Relaxed structures: amorphous SiO2/HfO2 with an oxide layer of 50% Eu and 50% Lu

Each slab has the added oxide between SiO2 below and HfO2 above. Learned potentials melted, quenched and relaxed it. DFT then relaxed only its middle, for up to 12 steps.

A slab (Eu4Hf24Lu4O108Si24), relaxed in r2SCAN:
164
Lattice="10.5 0 0 0 10.5 0 0 0 29" pbc="T T F"
O 10.41 6.859 5.148
O 7.79 6.24 5.158
O 4.939 6.402 5.21
O 6.233 4.165 5.383
O 9.533 4.225 5.489
O 2.525 7.428 5.533
O 0.733 9.463 5.52
O 2.498 0.951 5.698
Si 6.339 5.727 5.713
Si 9.263 5.832 5.741
O 10.414 1.648 5.805
O 7.831 2.153 5.78
O 5.089 1.95 5.942
Si 0.988 7.881 5.869
Si 1.001 0.464 6.146
Si 9.294 2.764 6.214
Si 6.422 2.822 6.251
Si 3.802 6.824 6.325
Si 3.625 1.691 6.61
O 2.949 3.075 7.097
O 6.349 5.993 7.32
O 4.55 7.909 7.29
O 3.467 5.588 7.359
O 9.305 6.053 7.365
O 0.857 7.606 7.471
O 1.061 4.887 7.708
O 0.977 0.293 7.752
O 3.947 0.714 7.843
O 9.174 3.035 7.838
O 6.599 3.22 7.838
O 7.126 8.416 7.795
Si 2.572 4.368 7.971
Si 5.906 7.375 8.025
Si 0.24 6.236 8.101
O 9.079 9.995 8.483
O 6.504 0.295 8.588
Si 7.905 3.385 8.815
Si 7.565 9.588 8.814
Si 0.116 10.344 9.026
Si 4.886 0.391 9.096
O 8.198 4.911 9.366
O 2.663 4.441 9.584
O 5.61 6.958 9.582
O 4.114 9.501 9.573
O 0.394 6.142 9.707
O 1.192 9.338 9.717
O 10.396 0.991 10.134
O 4.877 1.498 10.223
O 0.39 3.511 10.286
Si 1.236 4.86 10.293
Si 2.7 9.186 10.342
O 7.618 2.903 10.411
O 7.549 9.225 10.452
O 2.685 7.625 10.736
Si 7.934 4.573 10.943
Si 5.582 6.443 11.127
Si 0.298 2.153 11.152
O 6.448 5.084 11.341
O 2.821 10.139 11.629
O 1.625 5.346 11.802
O 4.194 5.968 11.833
Lu 5.995 1.744 11.91
O 1.674 1.947 11.998
O 9.016 5.038 11.985
Si 2.725 6.62 11.993
O 6.121 7.664 12.025
Si 7.087 8.972 12.035
O 9.595 2.438 12.141
O 6.219 10.249 12.57
Si 2.705 0.862 12.655
O 4.156 1.52 13.086
O 8.232 8.609 13.15
O 2.211 7.211 13.352
O 7.314 2.313 13.479
Lu 10.48 5.15 13.497
Si 8.905 2.25 13.598
O 2.173 0.194 14.019
O 9.561 0.82 14.012
O 9.551 3.465 14.5
Lu 4.897 10.461 14.635
O 9.81 6.622 14.737
Hf 8.671 8.164 15.027
O 1.508 4.858 15.118
Hf 0.534 0.429 15.188
O 4.011 8.695 15.226
Eu 1.909 7.253 15.477
O 0.006 9.026 15.489
O 6.665 9.471 15.649
O 1.645 2.109 15.867
Eu 3.272 3.576 15.893
O 7.258 6.923 16.098
O 4.002 6.113 16.191
O 4.293 1.165 16.305
Hf 5.407 7.822 16.316
Eu 0.06 3.531 16.515
O 9.803 1.142 16.645
O 2.241 7.35 17.74
Eu 7.173 0.094 17.795
O 8.718 4.072 17.757
O 5.104 4.215 17.845
O 2.16 4.374 17.785
Lu 7.088 5.435 17.832
O 5.121 9.338 17.822
O 9.03 9.305 17.983
O 1.812 10.149 18.044
Hf 3.758 0.466 18.1
O 5.421 6.886 18.206
Hf 3.582 5.895 18.252
Hf 10.35 0.402 18.422
O 0.401 2.331 18.747
O 5.609 1.356 18.781
O 8.593 1.327 19.133
O 3.248 2.076 19.184
O 7.798 6.696 19.253
Hf 5.176 3.115 19.514
Hf 8.948 3.226 19.539
Hf 1.829 8.382 19.46
Hf 1.82 3.466 19.578
O 0.232 7.261 19.559
Hf 8.983 8.135 19.637
Hf 5.23 8.354 19.647
O 7.032 4.014 19.899
O 3.518 7.181 19.871
O 7.02 9.385 19.939
O 3.612 4.507 20.038
O 3.7 9.736 19.976
O 0.071 4.375 20.127
O 0.141 9.77 20.106
O 1.848 3.203 21.694
O 5.346 3.202 21.694
O 8.847 3.203 21.695
O 1.845 8.453 21.695
O 5.347 8.453 21.697
O 8.847 8.453 21.697
O 1.848 0.478 21.89
O 5.35 0.477 21.89
O 8.847 0.477 21.894
O 1.85 5.728 21.887
O 5.347 5.728 21.89
O 8.848 5.726 21.893
Hf 0.099 4.614 22.178
Hf 3.598 4.614 22.179
Hf 7.096 4.614 22.179
Hf 0.098 9.863 22.181
Hf 3.598 9.865 22.179
Hf 7.097 9.864 22.183
Hf 5.348 1.948 23.277
Hf 8.848 1.949 23.279
Hf 1.849 1.95 23.277
Hf 1.849 7.198 23.277
Hf 5.347 7.198 23.279
Hf 8.849 7.198 23.28
O 0.098 3.24 23.648
O 7.094 3.241 23.649
O 3.594 8.492 23.649
O 0.098 0.801 23.704
O 3.599 0.802 23.704
O 7.097 0.801 23.708
O 3.597 3.242 23.65
O 0.101 6.049 23.703
O 3.598 6.051 23.706
O 7.096 6.052 23.703
O 0.098 8.488 23.652
O 7.097 8.491 23.655

A slab (Eu4Hf24Lu4O108Si24), relaxed in r2SCAN:
164
Lattice="10.5 0 0 0 10.5 0 0 0 29" pbc="T T F"
O 8.519 3.264 5.241
O 7.074 5.351 5.17
O 4.987 6.878 5.33
O 9.658 9.838 5.362
O 0.181 1.954 5.51
O 0.359 4.674 5.522
O 10.15 7.222 5.533
O 5.812 2.971 5.608
O 3.707 4.437 5.645
O 2.232 6.563 5.6
O 7.643 7.976 5.611
Si 7.146 3.866 5.839
Si 6.57 6.749 5.821
Si 9.993 3.36 5.933
Si 3.713 6.039 5.993
Si 9.18 8.419 6.037
Si 0.732 6.16 6.101
Si 0.029 0.477 6.161
O 3.584 1.677 6.253
Si 4.358 3.107 6.342
O 1.559 10.446 6.37
Si 2.772 0.63 7.212
O 6.54 6.491 7.409
O 9.819 3.483 7.544
O 7.267 3.893 7.463
O 9.779 0.637 7.606
O 3.912 6.239 7.597
O 0.684 6.24 7.732
O 9.44 8.628 7.656
O 3.672 9.899 7.813
O 4.418 3.445 7.912
O 2.139 1.494 8.44
Si 8.556 4.02 8.418
Si 5.299 6.483 8.421
O 8.817 5.601 8.741
Si 9.726 9.904 8.682
Si 10.37 5.89 9.065
O 4.996 8.009 9.134
Si 3.736 9.106 9.232
Si 4.416 3.975 9.402
O 5.483 5.225 9.476
O 8.357 10.167 9.494
O 2.481 8.158 9.611
O 8.304 3.287 9.834
O 0.462 4.546 9.783
O 0.43 9.664 9.759
Si 2.98 1.554 9.925
O 3.044 4.663 9.877
O 10.487 7.147 10.023
O 4.338 2.481 10.109
O 3.472 10.493 10.215
Si 1.072 8.264 10.403
Si 1.744 4.177 10.683
O 1.877 2.484 10.868
Si 8.193 10.372 11.077
O 8.956 1.316 11.432
Si 8.303 2.858 11.411
O 6.627 0.089 11.539
O 6.74 2.673 11.898
O 8.804 9.176 11.895
O 1.687 5.077 12.03
O 1.376 7.906 11.96
Si 6.124 1.298 12.547
O 9.184 3.665 12.48
O 4.541 1.318 12.775
Si 1.626 6.539 12.86
Eu 0.401 1.468 12.981
O 2.236 0.48 13.622
O 3.063 6.748 13.575
O 0.452 6.247 13.92
Eu 8.052 9.415 13.938
O 6.743 0.952 14.004
Si 3.593 1.143 14.135
O 9.658 0.327 14.261
Lu 9.576 4.576 14.447
O 3.337 2.673 14.621
O 0.556 2.984 14.6
O 5.407 7.212 14.937
O 8.576 7.555 14.88
Si 3.839 6.846 15.039
O 4.463 0.453 15.396
Hf 2.109 3.879 15.594
O 3.592 5.315 15.668
O 8.041 5.002 15.807
O 8 2.337 15.964
Eu 10.452 7.458 15.98
O 3.127 7.954 15.99
Hf 6.353 1.232 16.057
Lu 9.655 0.963 16.219
O 0.489 5.023 16.212
Lu 7.055 6.849 16.215
O 7.704 10.191 16.235
O 0.454 9.549 16.555
Lu 4.046 9.456 17.219
O 5.907 2.83 17.354
O 2.245 3.174 17.394
Hf 7.863 3.825 17.399
O 8.633 7.75 17.608
O 9.764 2.754 17.695
O 5.897 0.312 17.895
O 2.532 0.518 17.945
Eu 4.267 4.536 17.881
O 6.342 5.529 17.87
O 5.869 8.211 17.915
O 2.238 5.65 18.101
O 9.291 5.219 18.23
O 9.437 0.137 18.279
Hf 0.62 4.346 18.305
Hf 7.596 9.502 18.335
Hf 1.047 9.732 18.418
O 2.825 8.591 18.705
O 0.447 7.872 18.967
O 7.703 2.806 19.297
Hf 5.885 1.697 19.456
Hf 9.478 1.749 19.534
Hf 2.598 1.762 19.511
O 4.223 2.972 19.474
Hf 6.125 6.846 19.511
Hf 9.242 6.8 19.466
Hf 2.279 6.909 19.56
O 0.805 2.877 19.687
O 4.239 6.017 19.827
O 7.67 8.181 19.857
O 0.763 0.399 20.033
O 7.56 0.369 19.967
O 4.232 0.51 20.049
O 0.604 5.628 20.037
O 7.614 5.655 20.091
O 2.436 1.6 21.64
O 5.941 1.597 21.64
O 9.438 1.6 21.643
O 5.94 6.847 21.637
O 9.441 6.848 21.637
O 2.435 6.851 21.642
O 2.439 4.321 21.836
O 5.939 4.32 21.83
O 9.44 4.32 21.839
O 2.438 9.572 21.839
O 5.94 9.569 21.833
O 9.438 9.571 21.834
Hf 0.687 0.187 22.125
Hf 4.19 0.184 22.122
Hf 7.689 0.186 22.124
Hf 0.69 5.436 22.125
Hf 4.189 5.435 22.121
Hf 7.69 5.434 22.12
Hf 2.439 2.848 23.226
Hf 5.939 2.849 23.223
Hf 9.438 2.849 23.229
Hf 2.438 8.099 23.227
Hf 5.939 8.097 23.223
Hf 9.438 8.098 23.223
O 0.689 1.554 23.6
O 4.188 1.552 23.594
O 7.689 1.554 23.599
O 4.19 3.994 23.648
O 7.685 3.997 23.65
O 0.687 6.804 23.6
O 4.191 6.801 23.595
O 7.69 6.803 23.593
O 4.19 9.243 23.649
O 0.689 3.997 23.653
O 0.686 9.246 23.651
O 7.688 9.245 23.65

A slab (Eu4Hf24Lu4O108Si24), relaxed in r2SCAN:
164
Lattice="10.5 0 0 0 10.5 0 0 0 29" pbc="T T F"
O 1.726 0.815 5.229
O 8.563 4.352 5.282
O 9.904 9.843 5.35
O 4.494 1.259 5.427
O 8.873 7.211 5.362
O 7.326 1.817 5.553
O 9.898 2.016 5.587
O 2.766 3.223 5.61
O 5.592 3.574 5.834
Si 0.227 0.651 5.891
Si 2.967 1.622 5.921
Si 8.208 5.837 5.938
O 6.58 5.995 5.891
Si 8.563 2.838 5.968
Si 5.797 2.002 6.095
O 1.761 5.754 6.114
Si 9.53 8.482 6.177
Si 2.728 4.519 6.563
Si 5.654 4.928 6.699
O 0.451 7.987 6.731
O 4.114 5.325 6.825
Si 1.43 6.865 7.265
O 8.553 8.902 7.391
O 0.432 0.506 7.506
O 2.876 1.287 7.515
O 8.64 5.703 7.509
O 8.455 3.114 7.582
O 5.712 1.647 7.666
O 2.737 7.598 7.896
O 2.188 3.916 7.979
O 6.353 4.644 8.146
Si 7.969 4.474 8.356
Si 1.719 0.686 8.49
O 0.811 6.047 8.518
O 6.681 10.021 8.809
Si 8.082 9.222 8.888
Si 6.074 0.985 9.098
O 2.388 9.88 9.097
Si 1.643 4.816 9.223
Si 2.225 8.328 9.326
O 9.054 10.429 9.506
O 1.343 1.606 9.712
O 8.502 7.966 9.78
O 0.675 8.114 9.835
O 7.224 1.809 9.932
O 8.076 4.641 9.96
O 4.844 0.73 10.124
O 2.919 5.291 10.118
O 0.615 4.031 10.169
O 3.138 7.832 10.538
Si 8.508 0.984 10.617
Si 9.853 7.735 10.676
Si 0.643 2.548 10.79
O 9.617 2.1 11.028
Si 8.056 5.604 11.284
O 9.551 6.252 11.264
Si 3.077 6.4 11.311
O 6.91 6.794 11.335
Si 4.742 0.094 11.633
O 5.35 9.048 11.731
O 8 0.205 11.896
O 3.171 0.186 12.027
O 9.889 8.618 12.018
O 1.614 2.472 12.098
O 4.509 6.431 12.102
Si 5.732 7.511 12.202
O 1.927 6.21 12.382
O 5.559 0.992 12.693
O 7.764 4.79 12.665
Si 2.098 1.089 12.84
O 0.729 0.234 12.87
Eu 6.482 2.964 13.172
Si 0.023 9.341 13.274
Lu 7.281 10.213 13.748
O 6.199 7.691 13.757
O 1.164 8.532 14.146
O 2.639 1.461 14.315
O 7.692 1.702 14.328
Lu 1.966 6.499 14.389
O 9.369 9.717 14.373
O 5.79 4.388 14.835
Eu 7.577 5.879 14.9
O 2.674 4.358 15.186
O 5.801 10.331 15.378
O 8.922 4.201 15.491
O 0.267 6.231 15.523
O 3.797 6.708 15.519
Hf 2.239 2.58 15.924
O 7.592 7.936 15.898
Lu 5.357 8.261 15.861
O 0.459 1.51 15.961
Lu 8.853 2.135 15.975
Eu 0.612 9.829 15.981
Hf 4.406 4.924 16.135
O 4.008 2.469 16.916
Hf 10.192 5.016 16.877
O 3.807 9.422 16.882
O 5.939 6.135 16.973
Hf 5.494 0.609 17.158
O 7.012 1.967 17.299
O 1.248 3.633 17.437
O 9.331 9.92 17.43
O 8.697 6.207 17.694
Hf 8.021 8.405 17.74
O 9.334 3.166 17.776
O 6.314 9.378 17.793
O 1.427 9.757 18.041
O 3.964 4.929 18.335
O 0.594 6.102 18.496
Hf 3.268 9.361 18.737
O 4.183 0.621 18.871
Hf 5.69 6.125 18.937
O 4.113 7.427 18.922
Hf 7.775 2.667 19.11
Hf 0.301 2.916 19.223
Hf 2.412 6.16 19.232
Hf 10.385 10.111 19.262
Eu 4.01 2.741 19.432
O 9.489 8.315 19.416
O 9.396 1.359 19.47
O 7.167 7.344 19.502
O 6.516 4.347 19.621
Hf 9.276 6.302 19.623
O 1.466 1.229 19.742
O 6.663 1.259 19.815
O 1.877 8.014 19.841
O 1.911 4.279 19.867
O 9.322 4.306 19.88
O 0.195 2.746 21.372
O 5.445 2.746 21.378
O 0.193 6.247 21.374
O 5.443 6.248 21.379
O 0.193 9.745 21.373
O 5.441 9.747 21.379
O 2.724 2.747 21.572
O 7.972 2.748 21.576
O 2.722 6.246 21.573
O 7.97 6.25 21.576
O 2.72 9.747 21.573
O 7.97 9.748 21.576
Hf 1.61 0.997 21.856
Hf 6.859 0.998 21.864
Hf 1.611 4.495 21.857
Hf 6.86 4.498 21.862
Hf 1.608 7.996 21.857
Hf 6.857 7.998 21.866
Hf 4.196 2.745 22.962
Hf 9.448 2.747 22.96
Hf 4.193 6.245 22.963
Hf 9.446 6.247 22.96
Hf 4.192 9.746 22.963
Hf 9.446 9.746 22.96
O 0.241 0.998 23.328
O 5.49 0.996 23.335
O 0.242 4.495 23.328
O 5.49 4.496 23.333
O 0.241 7.997 23.331
O 5.489 7.997 23.338
O 3.048 0.998 23.386
O 8.301 0.998 23.389
O 3.049 4.497 23.387
O 8.302 4.499 23.388
O 3.048 7.997 23.385
O 8.301 7.999 23.389

A slab (Eu4Hf24Lu4O108Si24), relaxed in r2SCAN:
164
Lattice="10.5 0 0 0 10.5 0 0 0 29" pbc="T T F"
O 9.453 1.031 5.307
O 2.692 1.472 5.319
O 0.976 9.902 5.299
O 3.265 4.152 5.542
O 9.105 8.671 5.505
O 3.424 9.337 5.492
O 4.354 6.725 5.565
O 8.498 3.562 5.688
Si 9.963 10.041 5.818
O 0.69 3.065 5.937
Si 2.359 10.477 5.914
O 5.934 4.643 5.977
O 8.193 6.123 6.032
Si 9.647 2.476 6.102
Si 2.338 2.895 6.069
Si 4.397 5.188 6.18
Si 4.208 8.184 6.312
Si 7.524 4.675 6.417
Si 8.807 7.499 6.639
O 5.645 8.907 6.59
O 9.979 10.101 7.44
O 2.252 0.192 7.546
O 10.143 7.243 7.502
O 2.799 2.696 7.626
O 9.347 2.107 7.665
O 3.961 5.355 7.748
O 3.351 7.867 7.665
O 7.769 8.031 7.745
O 7.481 0.161 7.792
Si 6.704 9.219 7.775
O 7.533 4.379 8.003
Si 9.003 0.622 8.222
Si 2.952 1.328 8.491
Si 3.072 6.487 8.5
O 1.5 6.109 8.634
O 4.458 0.77 8.754
Si 0.321 7.163 8.957
O 5.941 9.14 9.181
O 0.657 8.65 9.549
O 1.682 0.795 9.629
Si 7.295 4.361 9.592
O 9.521 0.451 9.752
Si 4.894 10.157 9.86
O 5.969 3.685 10.045
O 3.545 6.714 10.039
O 10.078 6.354 10.149
Si 0.581 10.22 10.063
O 3.29 2.479 10.176
O 8.767 3.723 10.175
O 3.627 9.323 10.418
O 7.626 5.773 10.455
Si 9.165 5.219 10.793
O 0.685 3.193 10.981
O 5.633 0.433 11.085
Si 3.922 7.862 11.131
Si 2.187 2.866 11.304
O 5.447 7.818 11.546
Lu 9.571 1.937 11.605
Eu 5.077 2.628 11.64
O 0.378 10.256 11.661
O 7.457 1.86 12.063
O 3.062 4.146 12.055
O 9.463 4.959 12.349
Si 6.681 0.472 12.455
O 2.362 1.739 12.531
O 2.917 7.856 12.454
O 7.623 9.702 12.522
Lu 7.096 7.724 12.702
O 9.747 7.484 13.088
Lu 0.985 8.756 13.056
O 4.772 5.889 13.392
O 10.366 2.045 13.491
Si 3.729 4.638 13.453
O 5.58 0.863 13.58
Si 9.483 5.972 13.618
Si 1.341 1.569 13.845
O 4.756 3.449 13.9
O 7.964 6.075 14.249
O 5.964 8.151 14.337
O 1.392 0.011 14.354
Hf 3.652 7.367 14.456
O 2.711 5.225 14.581
O 10.425 5.449 14.808
O 1.748 7.838 14.822
O 2.119 2.496 14.979
Eu 4.391 1.592 15.332
Eu 6.137 5.126 15.324
O 3.846 9.157 15.475
Hf 1.334 4.275 15.866
O 4.803 6.717 16.109
Hf 5.701 8.664 16.199
Lu 1.875 9.469 16.233
O 10.246 3.136 16.39
Eu 9.332 6.712 16.526
O 5.335 3.39 16.579
O 5.674 0.202 16.691
O 7.543 8.217 17.011
O 0.011 8.578 17.027
O 7.548 5.299 17.184
O 2.862 0.667 17.34
O 2.727 3.939 17.411
O 0.752 5.573 17.352
Si 9.671 2.688 17.789
O 8.255 1.824 17.945
O 2.328 8.366 18.091
Hf 4.707 3.934 18.322
O 5.302 8.594 18.37
O 0.088 1.502 18.525
Hf 5.097 0.356 18.573
O 9.487 3.874 18.904
Hf 1.847 4.991 18.95
O 9.09 6.948 18.88
Hf 0.319 8.358 18.932
O 4.22 2.144 19.005
O 3.758 5.791 18.996
Hf 7.431 8.302 18.997
Hf 2.194 1.238 19.127
Hf 7.877 5.066 19.121
O 9.116 9.505 19.211
Hf 3.629 7.987 19.394
Hf 8.835 0.864 19.534
O 6.408 3.707 19.475
O 6.793 10.358 19.639
O 3.714 10.077 19.692
O 1.605 3.15 19.756
O 6.612 6.632 19.757
O 1.298 6.764 19.798
O 1.101 10.099 19.785
O 2.615 8.392 21.348
O 2.616 1.393 21.353
O 7.867 1.393 21.354
O 2.616 4.887 21.351
O 7.865 4.889 21.355
O 7.864 8.39 21.353
O 0.088 1.396 21.549
O 5.338 1.388 21.542
O 0.086 4.891 21.547
O 5.338 4.885 21.547
O 0.087 8.392 21.549
O 5.337 8.387 21.545
Hf 1.206 3.144 21.837
Hf 6.456 3.137 21.835
Hf 1.201 6.641 21.832
Hf 6.452 6.637 21.836
Hf 1.202 10.143 21.835
Hf 6.453 10.138 21.835
Hf 3.87 1.387 22.936
Hf 9.119 1.392 22.94
Hf 3.867 4.885 22.936
Hf 9.118 4.889 22.939
Hf 3.865 8.386 22.933
Hf 9.115 8.39 22.939
O 2.575 3.141 23.312
O 7.824 3.141 23.312
O 2.571 6.642 23.304
O 7.82 6.644 23.311
O 2.572 10.138 23.308
O 7.822 10.141 23.311
O 5.017 3.134 23.361
O 10.267 3.143 23.365
O 5.012 6.635 23.36
O 10.263 6.639 23.361
O 5.014 10.137 23.358
O 10.264 10.142 23.36

A slab (Eu4Hf24Lu4O108Si24), relaxed in r2SCAN:
164
Lattice="10.5 0 0 0 10.5 0 0 0 29" pbc="T T F"
O 9.097 1.572 5.151
O 8.231 4.339 5.239
O 7.171 6.848 5.241
O 8.261 9.441 5.296
O 0.413 10.182 5.54
Si 9.341 0.075 5.802
Si 8.939 3.014 5.943
O 5.529 4.785 5.911
Si 7.1 5.345 5.921
Si 7.196 8.347 5.929
O 5.653 8.899 5.947
O 3.192 10.084 5.892
O 5.599 0.946 6.125
O 2.897 3.779 6.364
O 10.487 3.394 6.454
Si 4.717 10.113 6.512
Si 1.708 10.411 6.524
O 1.726 1.472 6.962
O 7.702 2.66 6.966
Si 1.526 3.075 7.028
Si 4.393 4.19 6.97
Si 6.295 1.896 7.263
O 9.164 0.213 7.42
O 7.541 5.536 7.481
O 7.702 8.119 7.458
O 5.116 2.912 7.665
O 1.435 9.415 7.78
O 4.487 10.1 8.121
O 4.138 5.215 8.203
Si 7.386 6.855 8.425
O 6.744 0.899 8.455
O 1.603 3.578 8.561
Si 8.28 0.438 8.74
O 5.848 6.997 8.924
O 2.189 7.518 9.338
Si 1.523 8.984 9.292
Si 4.957 5.742 9.507
O 8.524 6.975 9.558
O 8.085 9.574 9.606
O 8.873 1.488 9.842
O 0.049 8.832 9.928
Lu 4.576 0.009 10.092
Si 1.892 3.803 10.113
O 5.752 4.502 10.234
Si 9.015 8.387 10.241
O 2.417 10.009 10.195
O 3.411 3.502 10.518
O 1.516 5.298 10.576
O 3.981 6.301 10.664
Si 2.401 6.643 10.679
O 0.977 2.78 10.925
O 5.258 1.819 11.017
Si 4.905 3.408 11.156
Si 8.853 1.491 11.476
O 8.828 8.258 11.794
O 4.434 9.345 11.89
O 10.294 0.817 11.985
O 8.91 3.067 11.953
O 1.97 7.434 12.02
O 7.689 0.765 12.314
Si 1.019 1.885 12.255
Lu 2.187 9.59 12.32
O 2.374 1.156 12.586
O 5.044 3.715 12.761
Si 9.626 3.717 13.244
O 9.94 5.287 13.257
Si 4.873 8.674 13.345
O 4.992 7.102 13.448
Eu 5.7 1.505 13.479
O 0.541 2.869 13.512
Eu 8.314 9.279 13.547
O 0.649 9.093 13.796
O 6.088 9.582 13.919
Eu 0.919 6.787 13.986
O 3.435 9.153 14.167
O 2.456 5.201 14.412
Lu 4.518 5.271 14.425
O 8.976 7.388 14.538
O 8.663 3.615 14.553
O 9.52 0.322 14.832
O 4.035 1.189 14.892
Hf 8.841 5.628 15.224
Si 0.358 9.958 15.16
Si 3.335 10.342 15.343
O 1.748 0.28 15.441
O 6.575 2.031 15.437
Eu 2.047 3.377 15.624
Lu 8.645 1.898 15.995
O 4.291 3.59 15.99
O 0.119 5.683 16.058
O 4.84 6.307 16.238
O 0.041 8.985 16.383
O 0.037 2.728 16.508
O 7.423 5.694 16.518
O 3.977 9.695 16.671
Hf 5.607 2.604 17.14
Si 5.994 5.964 17.261
O 7.63 2.766 17.689
O 9.295 0.692 17.831
O 6.226 0.55 17.863
O 1.781 4.205 17.87
O 6.313 7.479 18.02
O 1.547 7.611 17.99
O 5.861 4.53 18.106
Hf 0.375 5.877 18.076
Hf 5.347 9.323 18.055
O 1.296 0.628 18.179
Hf 0.05 9.358 18.34
Hf 0.043 2.417 18.462
O 9.481 7.308 18.467
O 3.863 2.298 18.742
O 9.617 4.43 18.677
Hf 7.83 0.769 19.346
O 3.866 5.942 19.33
O 3.835 9.383 19.314
Hf 7.73 3.95 19.386
Hf 2.992 4.155 19.434
Hf 2.731 0.707 19.473
Hf 2.729 7.548 19.53
Hf 7.833 7.707 19.512
O 8.974 9.486 19.599
O 9.106 2.273 19.852
O 1.387 5.851 19.939
O 6.523 9.349 19.85
O 6.544 2.358 19.993
O 1.547 2.452 19.953
O 7.145 5.86 19.965
O 1.37 9.324 19.972
O 2.57 0.613 21.564
O 7.821 0.621 21.571
O 2.572 4.117 21.566
O 7.822 4.111 21.571
O 2.571 7.615 21.57
O 7.821 7.615 21.57
O 0.043 0.615 21.76
O 5.294 0.616 21.76
O 0.044 4.116 21.762
O 5.294 4.114 21.764
O 0.043 7.616 21.764
O 5.295 7.614 21.765
Hf 1.158 2.366 22.046
Hf 6.411 2.365 22.056
Hf 1.159 5.866 22.052
Hf 6.408 5.864 22.054
Hf 1.159 9.365 22.05
Hf 6.408 9.366 22.052
Hf 3.822 0.613 23.15
Hf 9.074 0.615 23.155
Hf 3.822 4.113 23.152
Hf 9.074 4.114 23.155
Hf 3.823 7.614 23.154
Hf 9.073 7.615 23.154
O 2.528 2.366 23.52
O 7.779 2.368 23.534
O 2.528 5.865 23.527
O 7.779 5.866 23.527
O 2.528 9.369 23.525
O 7.779 9.369 23.525
O 4.969 2.363 23.578
O 10.222 2.364 23.575
O 4.97 5.863 23.578
O 10.22 5.865 23.578
O 4.969 9.364 23.576
O 10.22 9.365 23.578

A slab (Eu4Hf24Lu4O108Si24), relaxed in r2SCAN:
164
Lattice="10.5 0 0 0 10.5 0 0 0 29" pbc="T T F"
O 8.393 4.509 5.024
O 8.244 7.063 5.014
O 7.973 9.884 5.098
O 0.347 5.81 5.235
O 7.394 2.097 5.366
O 5.726 4.216 5.499
O 3.001 4.612 5.528
Si 9.213 5.822 5.55
O 9.852 1.128 5.702
Si 7.237 3.66 5.802
Si 8.248 0.815 5.874
O 0.649 3.451 5.945
Si 8.273 8.459 5.855
Si 1.443 4.853 6.038
O 4.195 2.248 6.135
Si 4.308 3.884 6.222
O 9.821 8.393 6.292
Si 0.405 1.994 6.582
O 1.873 1.411 6.833
O 1.326 9.439 7.102
Si 3.43 1.327 7.223
O 9.158 5.789 7.177
O 7.431 8.527 7.27
O 3.8 10.243 7.327
O 7.784 0.582 7.428
O 7.485 3.846 7.415
O 1.698 5.361 7.569
Si 0.031 8.687 7.695
O 4.382 4.26 7.826
O 3.086 7.684 7.889
Si 2.68 9.255 7.95
O 10.147 2.132 7.978
Si 8.338 4.94 8.273
Si 7.905 9.722 8.309
Si 1.965 6.646 8.508
O 0.535 7.417 8.565
O 9.495 9.501 8.639
O 3.798 1.893 8.695
Si 4.621 3.229 9.065
O 9.272 4.129 9.31
O 7.702 6.063 9.321
Si 10.266 2.871 9.415
O 2.371 9.59 9.49
O 6.879 9.807 9.542
O 6.069 3.028 9.653
O 1.248 3.471 9.743
O 2.23 5.979 9.986
O 3.83 3.941 10.338
Si 2.285 4.431 10.509
O 9.833 1.866 10.598
Si 7.989 6.556 10.866
Si 7.079 9.598 11.136
Si 2.052 9.898 11.054
O 7.912 8.182 11.205
O 2.259 0.968 11.324
O 9.406 6.089 11.538
O 0.642 9.302 11.53
O 7.971 0.318 11.671
Eu 5.969 3.776 11.708
O 6.834 5.913 11.816
Si 8.899 1.611 11.891
O 3.178 9.11 11.964
O 5.744 9.617 12.04
O 2.142 4.248 12.124
O 8.055 2.965 12.188
Eu 0.003 7.713 12.809
Si 4.415 9.286 12.996
O 9.776 1.209 13.2
Eu 2.852 1.682 13.191
O 4.614 2.908 13.179
Lu 8.65 4.777 13.282
Si 1.558 4.789 13.547
O 0.085 4.248 13.714
O 1.659 6.396 13.658
O 4.706 7.93 13.77
O 6.54 4.676 13.896
O 8.632 6.932 13.959
Lu 6.361 6.785 14.076
O 4.037 10.452 14.117
Si 10.026 1.518 14.762
O 1.145 1.871 14.755
O 2.534 4.211 14.786
Lu 4.993 3.888 14.971
O 8.81 2.49 15.252
O 0.173 8.139 15.256
O 8.564 4.972 15.64
O 4.771 5.954 15.595
O 9.922 0.25 15.759
Eu 2.24 6.692 15.926
Hf 9.098 6.921 15.942
O 7.075 7.364 16.018
O 4.01 2.265 16.238
Hf 1.984 2.832 16.342
Si 8.221 3.563 16.333
O 6.618 3.232 16.39
O 2.354 8.897 16.484
Lu 3.973 10.256 16.712
Hf 0.481 9.513 16.788
O 0.16 3.096 16.917
O 0.242 5.948 16.891
O 1.874 0.971 17.299
Hf 5.613 6.646 17.285
O 9.549 8.282 17.542
O 5.057 8.56 17.601
O 5.77 0.716 17.746
O 2.195 4.409 17.757
Hf 5.22 2.678 17.885
O 3.439 6.725 17.894
O 8.593 3.775 17.975
O 5.123 4.681 18.063
Hf 0.217 4.478 18.28
O 7.47 6.268 18.272
O 3.251 10.052 18.92
O 3.587 2.62 19.067
Hf 3.43 5.117 19.249
Hf 8.642 7.666 19.201
Hf 2.05 1.163 19.287
Hf 3.878 8.223 19.289
Hf 6.817 0.413 19.381
O 6.549 2.727 19.49
Hf 7.679 4.646 19.538
O 8.262 9.651 19.478
O 0.571 10.222 19.452
O 9.687 5.835 19.573
O 5.076 6.493 19.711
O 0.76 2.743 19.757
O 2.131 6.535 20.091
O 5.592 9.579 20.082
O 7.423 6.896 20.76
O 9.662 8.076 20.942
O 8.893 3.931 21.038
O 3.932 4.495 21.225
O 6.562 1.114 21.334
O 6.46 4.561 21.343
O 3.999 7.965 21.349
Hf 10.357 10.025 21.299
O 3.949 1.116 21.384
O 9.27 1.218 21.362
O 1.177 4.588 21.567
Hf 0.508 6.584 21.55
Hf 5.439 2.842 21.72
Hf 0.107 2.786 21.827
Hf 5.545 6.375 21.75
O 1.249 0.929 21.892
O 1.271 8.533 22.097
Hf 5.346 10.055 22.063
Hf 8.12 7.797 22.422
O 6.145 8.323 22.552
Hf 8.031 4.489 22.745
O 9.424 6.221 22.758
Hf 7.899 1.175 22.898
Hf 2.725 4.591 22.87
O 8.859 9.696 22.861
Hf 2.825 1.311 23.031
Hf 2.965 7.938 23.007
O 6.793 2.927 23.228
O 6.994 6.162 23.248
O 4.072 2.912 23.261
O 4.15 6.203 23.269
O 1.696 6.346 23.311
O 9.268 2.845 23.38
O 1.594 2.921 23.432
O 3.526 9.892 23.455
O 6.283 0.232 23.638
